Relaxed point defects in MgAl4Li2Te8 (C2)

Each is one defect in a periodic cell, named by the atoms that it adds and removes. Nearby atoms may have rearranged, and its site needn't be the most stable one. Unless it was free, the lattice is the bulk crystal's, which may come from another functional.

Al in place of one Te atom (Al17Li8Mg4Te31, charge +1), relaxed in r2SCAN+rVV10:
60
Lattice="-8.8953 0 8.8861 -8.9034 0 -8.8787 -0.0041 -11.73 -8.8824" pbc="T T T"
Mg -8.909 -11.689 -17.709
Al -8.838 -11.677 -13.25
Te -11.183 -10.436 -13.196
Te -6.605 -10.397 -13.216
Te -8.746 -7.194 -11.2
Al -6.739 -8.832 -11.136
Li -10.995 -8.657 -11.1
Al -13.411 -11.571 -9.165
Te -6.576 -10.273 -8.9
Al -8.86 -6.048 -8.878
Te -11.003 -4.43 -8.922
Te -2.411 -10.264 -8.763
Te -11.179 -10.108 -8.799
Te -15.554 -10.035 -8.788
Mg -13.375 -5.917 -8.828
Te -6.779 -4.352 -8.841
Al -6.535 -2.849 -6.657
Al -2.317 -8.841 -6.553
Te -8.872 -7.248 -6.57
Li -11.182 -3.017 -6.58
Al -10.951 -8.789 -6.527
Te -13.259 -7.458 -6.5
Te -4.508 -7.396 -6.501
Te -8.843 -1.511 -6.519
Li -6.746 -9.005 -6.433
Li -15.764 -8.651 -6.397
Te -6.715 -4.422 -4.595
Te -11.049 -10.416 -4.497
Te -15.585 -4.558 -4.527
Al -8.818 -11.713 -4.384
Al -13.296 -5.785 -4.444
Al -4.466 -5.685 -4.433
Te -10.987 -4.637 -4.43
Te -2.158 -4.518 -4.352
Te -6.403 -10.629 -4.094
Al -12.888 -0.506 -2.777
Al -11.437 -2.8 -2.654
Te -8.834 -7.2 -2.381
Li -11.005 -8.837 -2.281
Te -13.381 -7.426 -2.322
Te -4.533 -7.356 -2.345
Li -15.606 -3.039 -2.335
Li -6.608 -2.983 -2.289
Al -2.344 -2.992 -2.262
Te -9.034 -1.58 -2.323
Te -4.385 -1.399 -2.287
Al -6.782 -8.77 -2.199
Te -11.114 -4.225 -0.229
Al -9.072 -5.992 -0.077
Mg -13.333 -5.881 0.006
Al -4.485 -0.208 0.005
Mg -8.937 -0.037 0.01
Te -6.862 -4.443 0.066
Te -13.392 -1.28 1.938
Te -9.179 -7.203 2.266
Li -11.244 -2.952 2.269
Al -6.59 -3.009 2.273
Te -4.515 -1.448 2.291
Te -8.81 -1.561 2.365
Te -8.979 -1.547 6.629

Al in place of one Te atom (Al17Li8Mg4Te31, charge +3), relaxed in r2SCAN+rVV10:
60
Lattice="-8.8953 0 8.8861 -8.9034 0 -8.8787 -0.0041 -11.73 -8.8824" pbc="T T T"
Te -11.17 -10.361 -13.381
Al -8.838 -11.633 -13.31
Te -6.621 -10.359 -13.215
Te -8.802 -7.239 -11.192
Al -6.76 -8.818 -11.122
Li -11.041 -8.749 -11.148
Te -6.622 -10.257 -8.866
Al -8.857 -5.995 -8.923
Te -11.003 -4.405 -8.943
Te -6.771 -4.276 -8.853
Mg -8.983 -0.078 -8.855
Te -15.588 -10.172 -8.759
Te -11.265 -10.219 -8.816
Te -2.374 -10.218 -8.815
Mg -13.369 -5.887 -8.836
Al -13.435 -11.422 -8.086
Al -2.285 -8.717 -6.661
Al -10.951 -8.743 -6.571
Te -8.905 -7.189 -6.61
Li -11.062 -3.137 -6.576
Li -6.774 -8.903 -6.457
Te -13.282 -7.451 -6.522
Te -4.517 -7.351 -6.537
Al -6.631 -2.984 -6.543
Te -8.85 -1.533 -6.512
Li -15.826 -8.602 -6.4
Te -11.031 -10.393 -4.559
Te -6.816 -4.563 -4.507
Al -13.319 -5.82 -4.424
Al -4.499 -5.704 -4.423
Te -11.013 -4.644 -4.372
Te -15.575 -4.524 -4.425
Te -2.186 -4.558 -4.312
Te -6.392 -10.618 -4.168
Al -12.99 -0.681 -4.085
Al -11.452 -2.731 -2.683
Te -8.776 -7.325 -2.353
Te -9.102 -1.512 -2.378
Li -11.026 -8.842 -2.337
Te -13.392 -7.442 -2.309
Te -4.48 -7.376 -2.32
Al -2.356 -2.975 -2.273
Li -6.633 -2.918 -2.345
Li -15.383 -2.823 -2.327
Al -6.659 -8.808 -2.167
Te -4.389 -1.357 -2.23
Te -11.145 -4.165 -0.29
Al -9.044 -5.938 -0.146
Mg -13.353 -5.844 -0.021
Te -6.844 -4.388 0.03
Mg -8.93 -0.101 0.017
Al -4.475 -0.074 0.004
Te -9.175 -7.062 2.229
Te -4.449 -1.587 2.237
Li -11.136 -3.092 2.271
Al -6.649 -3.091 2.313
Te -8.805 -1.587 2.369
Te -13.372 -1.503 2.518
Al -8.827 -0.001 4.482
Te -8.961 -1.58 6.577

Al in place of one Te atom (Al17Li8Mg4Te31, charge +5), relaxed in r2SCAN+rVV10:
60
Lattice="-8.8953 0 8.8861 -8.9034 0 -8.8787 -0.0041 -11.73 -8.8824" pbc="T T T"
Te -11.288 -10.401 -13.321
Al -8.974 -11.507 -13.224
Te -6.728 -10.004 -13.146
Al -6.82 -7.39 -12.088
Li -11.014 -8.553 -11.353
Te -8.599 -7.795 -10.328
Te -15.558 -10.166 -8.882
Mg -13.349 -5.878 -8.884
Al -13.431 -11.696 -8.846
Te -2.426 -10.295 -8.779
Te -11.351 -10.068 -8.83
Mg -4.485 -5.759 -8.808
Te -11.085 -4.227 -8.805
Mg -8.908 -0.022 -8.817
Te -6.823 -4.219 -8.734
Al -8.929 -5.835 -8.631
Li -15.677 -8.669 -6.67
Al -11.129 -8.628 -6.64
Te -4.485 -7.431 -6.577
Al -2.257 -8.851 -6.509
Li -6.933 -8.662 -6.4
Te -13.325 -7.243 -6.447
Al -6.713 -2.947 -6.429
Li -11.291 -2.701 -6.386
Te -8.833 -1.405 -6.412
Te -9.111 -7.069 -6.342
Te -11.14 -10.224 -4.468
Te -6.747 -4.587 -4.469
Al -13.43 -11.534 -4.384
Al -4.471 -5.831 -4.432
Al -13.031 -5.603 -4.356
Al -8.892 -11.713 -4.345
Te -6.704 -10.384 -4.308
Te -2.071 -4.802 -4.253
Te -15.537 -4.723 -4.328
Te -10.847 -4.299 -4.274
Al -6.857 -8.775 -2.258
Te -4.594 -7.41 -2.315
Te -13.285 -7.243 -2.301
Te -8.902 -7.186 -2.271
Al -2.228 -3.126 -2.323
Te -4.471 -1.549 -2.282
Li -11.026 -8.8 -2.161
Li -6.784 -3.112 -2.247
Li -15.475 -2.889 -2.229
Al -11.164 -2.83 -2.168
Te -8.872 -1.385 -2.227
Te -13.268 -1.307 -2.152
Te -11.016 -4.286 0.044
Al -9.014 -6.06 0.051
Te -6.86 -4.47 0.109
Al -4.046 -0.563 0.128
Mg -9.362 -0.2 0.171
Te -9.091 -7.288 2.337
Al -6.755 -3.147 2.325
Te -13.425 -1.389 2.355
Te -4.817 -1.327 2.411
Li -11.228 -3.14 2.529
Te -8.944 -1.629 2.479
Te -9.009 -1.56 6.617

Al in place of one Te atom (Al17Li8Mg4Te31, charge -1), relaxed in r2SCAN+rVV10:
60
Lattice="-8.8953 0 8.8861 -8.9034 0 -8.8787 -0.0041 -11.73 -8.8824" pbc="T T T"
Te -11.163 -10.386 -13.421
Al -8.845 -11.567 -13.311
Te -6.572 -10.322 -13.199
Li -11.002 -8.76 -11.225
Al -6.719 -8.777 -11.118
Te -8.77 -7.188 -11.137
Mg -17.712 -11.675 -8.876
Te -2.355 -10.259 -8.856
Te -11.222 -10.192 -8.875
Te -6.549 -10.216 -8.875
Mg -13.335 -5.892 -8.873
Te -10.984 -4.372 -8.9
Te -6.77 -4.313 -8.871
Te -15.478 -10.031 -8.753
Al -8.837 -6.011 -8.825
Al -10.932 -8.827 -6.643
Al -2.181 -8.82 -6.63
Te -4.416 -7.378 -6.565
Al -6.522 -2.859 -6.636
Te -13.179 -7.407 -6.534
Te -8.894 -7.238 -6.537
Li -11.162 -2.957 -6.526
Te -8.802 -1.478 -6.549
Li -6.712 -8.919 -6.395
Li -15.683 -8.594 -6.408
Te -15.647 -4.734 -4.743
Te -11.077 -10.409 -4.573
Te -6.729 -4.503 -4.625
Al -13.251 -5.708 -4.478
Al -4.449 -5.714 -4.464
Al -8.816 -11.659 -4.408
Te -10.989 -4.515 -4.326
Te -2.168 -4.498 -4.317
Te -6.475 -10.534 -4.12
Li -15.872 -3.272 -2.524
Li -11.02 -8.829 -2.353
Te -4.518 -7.367 -2.367
Li -6.655 -2.952 -2.403
Al -11.484 -2.688 -2.434
Te -8.985 -1.504 -2.39
Te -13.368 -7.354 -2.341
Te -8.831 -7.205 -2.345
Al -2.382 -2.928 -2.252
Te -4.449 -1.372 -2.272
Al -6.782 -8.789 -2.176
Al -13.846 -1.601 -2.223
Al -13.414 -0.115 -0.193
Al -8.995 -5.952 -0.066
Te -11.022 -4.221 -0.128
Mg -13.289 -5.806 -0.012
Te -6.801 -4.382 -0.042
Al -4.466 -0.172 0.023
Mg -8.909 -0.012 -0.047
Te -9.091 -7.167 2.236
Al -6.569 -3 2.215
Te -13.411 -1.264 2.226
Li -11.233 -2.911 2.321
Te -8.785 -1.531 2.334
Te -4.521 -1.405 2.311
Te -9.021 -1.545 6.584

Al in place of one Te atom (Al17Li8Mg4Te31, charge -3), relaxed in r2SCAN+rVV10:
60
Lattice="-8.8953 0 8.8861 -8.9034 0 -8.8787 -0.0041 -11.73 -8.8824" pbc="T T T"
Te -11.196 -10.431 -13.47
Al -8.906 -11.654 -13.327
Te -6.69 -10.39 -13.213
Te -8.825 -7.216 -11.267
Li -10.99 -8.842 -11.227
Al -6.911 -9.087 -10.869
Mg -4.552 -6.159 -8.972
Al -8.934 -6.071 -8.98
Te -11.006 -4.34 -8.957
Al -4.917 -11.661 -8.905
Mg -8.34 -11.383 -8.879
Te -11.125 -10.308 -8.855
Te -2.345 -10.278 -8.865
Te -6.79 -4.434 -8.878
Te -15.411 -10.199 -8.848
Al -6.361 -9.664 -8.538
Al -2.152 -8.869 -6.676
Al -11.029 -8.822 -6.679
Al -6.563 -2.985 -6.652
Te -13.285 -7.381 -6.591
Te -9.126 -7.066 -6.584
Li -11.213 -2.941 -6.589
Te -8.811 -1.562 -6.583
Li -15.695 -8.761 -6.467
Te -4.408 -7.414 -6.471
Li -6.936 -8.612 -6.228
Te -11.15 -10.374 -4.585
Te -15.599 -4.562 -4.591
Te -6.68 -4.541 -4.567
Al -8.878 -11.627 -4.484
Al -13.271 -5.732 -4.46
Al -4.352 -5.711 -4.44
Te -6.587 -10.412 -4.267
Te -2.1 -4.464 -4.309
Te -11.017 -4.445 -4.345
Te -13.481 -7.45 -2.505
Li -15.49 -2.987 -2.366
Li -6.595 -2.879 -2.385
Li -11.09 -8.807 -2.313
Te -4.495 -7.393 -2.336
Te -8.815 -7.247 -2.296
Al -11.206 -2.919 -2.252
Al -2.362 -2.861 -2.276
Te -8.991 -1.472 -2.273
Te -13.286 -1.364 -2.267
Te -4.394 -1.31 -2.285
Al -6.757 -8.824 -2.226
Te -11.113 -4.448 -0.061
Mg -8.883 -11.675 0.005
Al -8.94 -6.01 -0.015
Mg -4.463 -5.832 -0.025
Te -6.844 -4.351 0.015
Al -13.283 -0.121 0.016
Te -4.51 -1.422 2.191
Te -9.031 -7.211 2.28
Li -11.164 -2.954 2.307
Al -6.568 -2.918 2.286
Te -8.812 -1.5 2.28
Te -13.412 -1.391 2.283
Te -8.948 -1.5 6.546

Al in place of one Te atom (Al17Li8Mg4Te31, charge +2, atomic moments summing to 0.4 μB), loosely relaxed in r2SCAN+rVV10:
60
Lattice="-8.8953 0 8.8861 -8.9034 0 -8.8787 -0.0041 -11.73 -8.8824" pbc="T T T"
Te -11.169 -10.33 -13.38
Al -8.879 -11.694 -13.266
Te -6.638 -10.431 -13.188
Te -8.785 -7.231 -11.172
Li -11.012 -8.755 -11.106
Al -6.745 -8.818 -11.145
Te -15.209 -10.517 -9.02
Mg -8.835 -11.695 -8.879
Te -11.213 -10.279 -8.857
Te -6.514 -10.186 -8.863
Al -8.881 -6.015 -8.887
Te -10.998 -4.376 -8.89
Te -6.777 -4.321 -8.85
Te -2.302 -10.234 -8.843
Mg -13.354 -5.886 -8.836
Al -2.214 -8.743 -6.678
Li -15.63 -8.933 -6.624
Al -11.064 -8.818 -6.611
Te -9.026 -7.197 -6.574
Al -6.542 -2.956 -6.577
Li -6.785 -8.742 -6.545
Te -13.304 -7.368 -6.475
Te -4.433 -7.352 -6.516
Li -11.05 -3.126 -6.454
Te -8.822 -1.541 -6.513
Te -11.136 -10.401 -4.545
Te -15.779 -4.539 -4.49
Te -6.779 -4.54 -4.538
Al -8.916 -11.699 -4.441
Al -13.461 -5.712 -4.359
Al -4.474 -5.706 -4.394
Te -6.558 -10.433 -4.336
Te -2.146 -4.596 -4.25
Al -13.219 -0.391 -4.219
Te -11.417 -4.163 -3.989
Li -11.008 -8.801 -2.356
Te -13.4 -7.408 -2.316
Te -4.486 -7.392 -2.311
Te -8.749 -7.292 -2.274
Li -15.551 -2.92 -2.341
Li -6.711 -2.93 -2.332
Te -9.178 -1.507 -2.281
Al -6.674 -8.854 -2.151
Al -2.348 -2.975 -2.245
Te -4.415 -1.4 -2.25
Al -11.717 -2.402 -1.975
Al -13.031 -0.539 -0.214
Al -8.96 -5.995 -0.005
Mg -13.323 -5.843 0.008
Te -6.814 -4.373 0.048
Te -11.042 -4.275 0.022
Al -4.426 -0.069 -0.044
Mg -17.716 -0.011 0.037
Te -4.455 -1.551 2.193
Te -13.369 -1.395 2.245
Te -8.979 -7.287 2.287
Al -6.673 -3.035 2.312
Te -8.827 -1.531 2.323
Li -11.197 -3.027 2.453
Te -8.996 -1.523 6.571

Al in place of one Te atom (Al17Li8Mg4Te31, charge +4, atomic moments summing to 0.4 μB), loosely relaxed in r2SCAN+rVV10:
60
Lattice="-8.8953 0 8.8861 -8.9034 0 -8.8787 -0.0041 -11.73 -8.8824" pbc="T T T"
Mg -8.891 -11.725 -17.727
Al -4.555 -11.682 -13.285
Al -8.921 -11.6 -13.272
Te -11.21 -10.406 -13.339
Te -6.681 -10.238 -12.942
Al -7.07 -7.283 -12.429
Li -10.991 -8.555 -11.338
Te -8.557 -7.86 -10.348
Te -2.344 -10.175 -8.853
Mg -13.386 -5.896 -8.861
Mg -4.502 -5.831 -8.855
Al -13.441 -11.719 -8.826
Te -15.537 -10.141 -8.794
Te -11.422 -10.033 -8.805
Te -11.061 -4.325 -8.798
Te -6.857 -4.314 -8.768
Al -8.939 -5.976 -8.633
Al -11.175 -8.638 -6.586
Te -4.447 -7.443 -6.56
Al -2.188 -8.832 -6.505
Al -6.716 -2.996 -6.502
Te -8.85 -1.469 -6.484
Li -15.653 -8.814 -6.421
Te -13.379 -7.25 -6.423
Li -11.29 -2.796 -6.428
Li -6.91 -8.669 -6.329
Te -9.129 -7.114 -6.288
Te -6.74 -4.566 -4.48
Al -8.937 -11.672 -4.352
Te -11.216 -10.264 -4.443
Al -4.469 -5.82 -4.432
Te -15.527 -4.443 -4.384
Al -13.131 -5.577 -4.332
Te -2.073 -4.779 -4.257
Te -10.901 -4.336 -4.254
Te -6.714 -10.399 -4.238
Te -13.512 -7.243 -2.351
Li -11.152 -8.605 -2.257
Te -4.58 -7.409 -2.313
Al -2.21 -3.162 -2.277
Al -6.843 -8.78 -2.197
Te -8.871 -7.178 -2.216
Li -6.774 -3.094 -2.245
Li -15.484 -2.834 -2.18
Te -4.42 -1.599 -2.237
Te -8.91 -1.433 -2.228
Al -11.184 -2.866 -2.147
Te -13.263 -1.304 -2.143
Al -8.967 -6.03 0.1
Te -6.843 -4.398 0.128
Te -11.034 -4.336 0.06
Al -3.96 -0.449 0.083
Mg -9.333 -0.049 0.077
Al -6.683 -2.973 2.299
Te -13.396 -1.476 2.321
Te -9.002 -7.287 2.383
Te -8.909 -1.49 2.393
Te -4.704 -1.216 2.367
Li -11.12 -3.119 2.504
Te -9.026 -1.55 6.602

Al in place of one Te atom (Al17Li8Mg4Te31, charge -2, atomic moments summing to 0.3 μB), loosely relaxed in r2SCAN+rVV10:
60
Lattice="-8.8953 0 8.8861 -8.9034 0 -8.8787 -0.0041 -11.73 -8.8824" pbc="T T T"
Te -11.23 -10.455 -13.379
Al -8.903 -11.659 -13.25
Te -6.631 -10.393 -13.205
Al -6.767 -8.812 -11.15
Te -8.837 -7.244 -11.183
Li -11.047 -8.87 -11.136
Mg -17.735 -11.676 -8.855
Te -15.405 -10.225 -8.884
Te -6.564 -10.227 -8.905
Al -8.891 -6.017 -8.898
Te -6.789 -4.366 -8.86
Te -10.997 -4.344 -8.901
Te -11.296 -10.325 -8.838
Te -2.35 -10.226 -8.817
Mg -13.348 -5.875 -8.844
Al -11.003 -8.867 -6.676
Li -15.666 -8.821 -6.557
Li -6.759 -8.753 -6.553
Te -8.989 -7.207 -6.603
Al -6.561 -2.925 -6.616
Al -2.127 -8.833 -6.549
Te -13.26 -7.417 -6.525
Te -4.364 -7.373 -6.522
Te -8.845 -1.522 -6.53
Li -11.197 -3.005 -6.427
Te -6.734 -4.521 -4.559
Te -11.168 -10.382 -4.543
Al -13.277 -5.723 -4.45
Te -15.605 -4.548 -4.525
Al -8.884 -11.592 -4.413
Al -4.448 -5.721 -4.412
Te -6.65 -10.275 -4.295
Te -2.16 -4.503 -4.31
Te -11.02 -4.563 -4.224
Al -13.463 -0.977 -3.079
Li -11.026 -8.784 -2.329
Te -13.425 -7.38 -2.32
Te -4.523 -7.38 -2.319
Li -15.317 -2.869 -2.337
Li -6.604 -2.947 -2.324
Al -2.296 -2.912 -2.26
Al -11.643 -2.629 -2.343
Te -8.992 -1.588 -2.343
Te -4.368 -1.36 -2.308
Te -8.831 -7.168 -2.23
Al -6.815 -8.784 -2.144
Al -13.348 -0.611 -0.555
Te -10.999 -4.266 -0.059
Mg -8.936 -0.019 -0.051
Mg -13.27 -5.816 0.018
Al -4.453 -0.154 -0.016
Al -8.984 -5.971 0.079
Te -6.797 -4.359 0.084
Te -13.47 -1.335 2.087
Li -11.262 -2.92 2.338
Al -6.571 -2.942 2.318
Te -4.512 -1.355 2.284
Te -8.982 -7.236 2.364
Te -8.809 -1.502 2.364
Te -8.917 -1.525 6.565

Mg in place of one Li atom (Al32Li15Mg9Te64, charge +1), relaxed in r2SCAN+rVV10:
120
Lattice="-8.8953 11.73 8.8861 -8.8953 -11.73 8.8861 8.9034 11.73 8.8787" pbc="T T T"
Al -2.164 2.893 2.257
Li -2.317 -2.943 2.367
Mg 2.152 2.941 2.353
Te -2.298 1.336 4.32
Al -0.037 0.101 4.435
Li -2.145 2.938 6.522
Te -4.52 4.352 6.538
Al -2.321 -2.937 6.611
Te -4.365 -1.349 6.592
Te 0.073 4.525 6.583
Al 2.13 2.97 6.652
Mg -4.439 -5.815 8.835
Te -6.789 -4.32 8.903
Al -4.449 -0.137 8.886
Mg -8.895 0.016 8.886
Mg -0.009 0.012 8.888
Te -6.55 1.527 8.867
Te -2.347 1.526 8.905
Al -8.895 5.718 8.887
Al 0.001 5.736 8.887
Mg -4.448 5.866 8.883
Mg 4.455 5.879 8.889
Te -6.791 7.387 8.9
Te -2.107 7.391 8.863
Te 2.107 7.391 8.894
Al -4.404 11.551 8.903
Al 4.436 11.578 8.874
Mg 8.859 11.694 8.864
Al -2.13 2.935 11.15
Al 2.322 8.793 11.145
Al -2.09 14.616 11.147
Te -9.01 -7.186 11.172
Al -6.576 -2.91 11.158
Te -8.826 -1.501 11.23
Te -4.519 -1.346 11.183
Al -11.021 2.932 11.156
Te -4.379 4.356 11.229
Te -8.972 4.515 11.182
Te -0.073 4.511 11.171
Al -6.571 8.77 11.152
Te -8.826 10.203 11.224
Te 0.072 10.217 11.224
Te -4.532 10.38 11.203
Te 4.375 10.377 11.17
Li -11.206 -2.911 11.265
Li -2.299 -2.92 11.255
Li -6.753 2.935 11.257
Li 2.149 2.935 11.252
Li -2.303 8.799 11.257
Li 2.147 14.67 11.252
Te -6.758 -4.532 13.186
Te -11.195 1.331 13.194
Te -2.292 1.337 13.192
Te -6.745 7.191 13.199
Te 2.16 7.196 13.188
Te -2.294 13.055 13.199
Al -13.352 -5.716 13.34
Al -8.896 0.155 13.327
Al -0.001 0.154 13.321
Al -4.447 6.009 13.324
Al 4.458 6.021 13.306
Al 0.011 11.868 13.321
Al -4.457 -5.681 13.361
Te -11.062 -4.521 13.457
Te -6.599 1.333 13.457
Te -11.041 7.194 13.46
Te -2.152 7.198 13.457
Te -6.613 13.049 13.485
Te 2.296 13.068 13.45
Li -6.587 -2.925 15.392
Te -8.964 -1.509 15.418
Li -11.029 2.934 15.385
Li -2.148 2.941 15.383
Te -13.406 4.359 15.419
Te -4.518 4.355 15.419
Li -6.579 8.785 15.4
Li 2.314 8.812 15.376
Te -8.952 10.214 15.428
Te -0.066 10.224 15.424
Li -2.119 14.662 15.395
Te -4.503 16.084 15.419
Al -11.208 -2.933 15.506
Al -2.317 -2.935 15.499
Te -13.265 -1.347 15.481
Te -4.362 -1.346 15.459
Al -6.766 2.928 15.497
Al 2.134 2.974 15.467
Te -8.816 4.513 15.474
Te 0.068 4.523 15.465
Al -2.311 8.801 15.489
Te -4.369 10.376 15.484
Al 2.133 14.658 15.498
Te 0.089 16.249 15.467
Te -15.457 1.48 17.71
Te -6.546 1.529 17.748
Al 0.01 5.775 17.727
Te -6.547 13.246 17.738
Te -2.093 19.117 17.74
Mg -8.878 -0.003 17.763
Te -11.236 1.52 17.777
Te -2.344 1.519 17.769
Al -8.889 5.719 17.765
Mg -4.448 5.871 17.755
Te -10.985 7.398 17.753
Te -6.79 7.387 17.792
Te -2.103 7.402 17.754
Al -4.43 11.59 17.776
Te -2.339 13.261 17.785
Al -6.57 8.796 20.037
Te -13.229 4.4 20.101
Te -4.36 4.363 20.109
Te -8.983 4.52 20.07
Te -8.816 10.226 20.115
Te -4.526 10.389 20.072
Te -4.37 16.082 20.11
Te -6.743 7.196 22.075
Te -11.047 7.197 22.337
Te -6.593 13.066 22.355
Li -6.576 8.793 24.277
Te -8.954 10.209 24.29

Li in place of one Mg atom (Al32Li17Mg7Te64, charge -1), relaxed in r2SCAN+rVV10:
120
Lattice="-8.8953 11.73 8.8861 -8.8953 -11.73 8.8861 8.9034 11.73 8.8787" pbc="T T T"
Al -2.131 2.887 2.229
Li 2.129 2.913 2.338
Li -2.269 -2.898 2.365
Te -2.279 1.338 4.314
Al -4.451 -5.719 4.45
Al 0.002 0.109 4.399
Li -2.139 2.931 6.506
Te -4.516 4.362 6.545
Al -2.311 -2.937 6.615
Te -4.369 -1.358 6.596
Al 2.126 2.923 6.607
Te 0.079 4.514 6.593
Li -8.89 -11.711 8.883
Al -8.895 -6.028 8.888
Te -6.792 -4.348 8.907
Al -4.442 -0.144 8.886
Mg -8.896 0.009 8.886
Mg 0.003 0.002 8.881
Te -6.548 1.522 8.864
Te -2.342 1.525 8.902
Al -8.896 5.749 8.887
Al 0.004 5.725 8.884
Mg -4.458 5.885 8.89
Mg 4.465 5.886 8.874
Te -6.794 7.4 8.914
Te -2.099 7.387 8.864
Te 2.106 7.389 8.901
Al -4.487 11.628 8.887
Al 4.495 11.627 8.881
Al 2.335 8.804 11.146
Al -2.132 14.665 11.142
Te -8.99 -7.222 11.181
Al -6.573 -2.94 11.15
Te -8.821 -1.506 11.233
Te -4.523 -1.354 11.178
Al -11.027 2.937 11.154
Al -2.121 2.92 11.16
Te -4.365 4.359 11.229
Te -8.973 4.512 11.173
Te -0.072 4.51 11.173
Al -6.616 8.838 11.163
Te 0.076 10.223 11.225
Te -8.821 10.26 11.184
Te -4.522 10.372 11.164
Te 4.38 10.38 11.166
Li 2.151 14.671 11.246
Li -11.198 -2.935 11.255
Li -2.295 -2.929 11.251
Li -6.746 2.943 11.254
Li 2.148 2.93 11.259
Li -2.307 8.807 11.251
Te -6.741 -4.527 13.197
Te -11.191 1.34 13.197
Te -2.282 1.333 13.198
Te -6.733 7.207 13.195
Te 2.16 7.204 13.186
Te -2.285 13.074 13.194
Al -4.441 -5.713 13.323
Al -8.896 0.152 13.331
Al -4.449 6.016 13.328
Al 0.005 11.881 13.32
Al 0.005 0.108 13.366
Te -11.051 -4.523 13.467
Te -6.605 1.344 13.458
Te -11.057 7.209 13.451
Te -2.151 7.204 13.456
Te -6.608 13.065 13.455
Te 2.298 13.072 13.454
Li -6.581 -2.922 15.399
Te -8.966 -1.506 15.426
Li -11.038 2.941 15.404
Li -2.12 2.911 15.427
Te -13.418 4.353 15.42
Te -4.502 4.351 15.418
Li -6.592 8.801 15.397
Li 2.312 8.795 15.394
Te -8.967 10.223 15.429
Te -0.067 10.223 15.419
Li -2.141 14.674 15.396
Te -4.523 16.089 15.422
Al -11.225 -2.924 15.508
Al -2.273 -2.891 15.489
Te -4.367 -1.356 15.488
Te -13.27 -1.349 15.487
Al -6.757 2.936 15.51
Al 2.139 2.889 15.538
Te -8.812 4.516 15.475
Te 0.102 4.509 15.472
Al -2.316 8.791 15.502
Te -4.365 10.378 15.473
Al 2.137 14.668 15.498
Te 0.084 16.245 15.477
Te -6.549 1.525 17.747
Te -11.001 7.382 17.748
Te -2.096 7.38 17.744
Te -6.547 13.255 17.748
Te -2.095 19.13 17.736
Mg -8.891 0.018 17.768
Te -15.477 1.497 17.758
Te -11.233 1.525 17.79
Te -2.303 1.494 17.783
Al -8.892 5.725 17.768
Mg -13.345 5.856 17.765
Mg -4.439 5.855 17.77
Te -6.783 7.382 17.787
Al -4.447 11.586 17.767
Te -2.341 13.252 17.786
Al -6.578 8.792 20.035
Te -13.281 4.353 20.119
Te -4.364 4.351 20.116
Te -8.972 4.515 20.06
Te -8.816 10.223 20.106
Te -4.519 10.371 20.055
Te -4.372 16.092 20.106
Te -6.729 7.205 22.084
Al -4.439 6.009 22.2
Te -11.054 7.209 22.342
Te -6.61 13.069 22.34
Li -6.618 8.827 24.281
Te -8.96 10.257 24.351
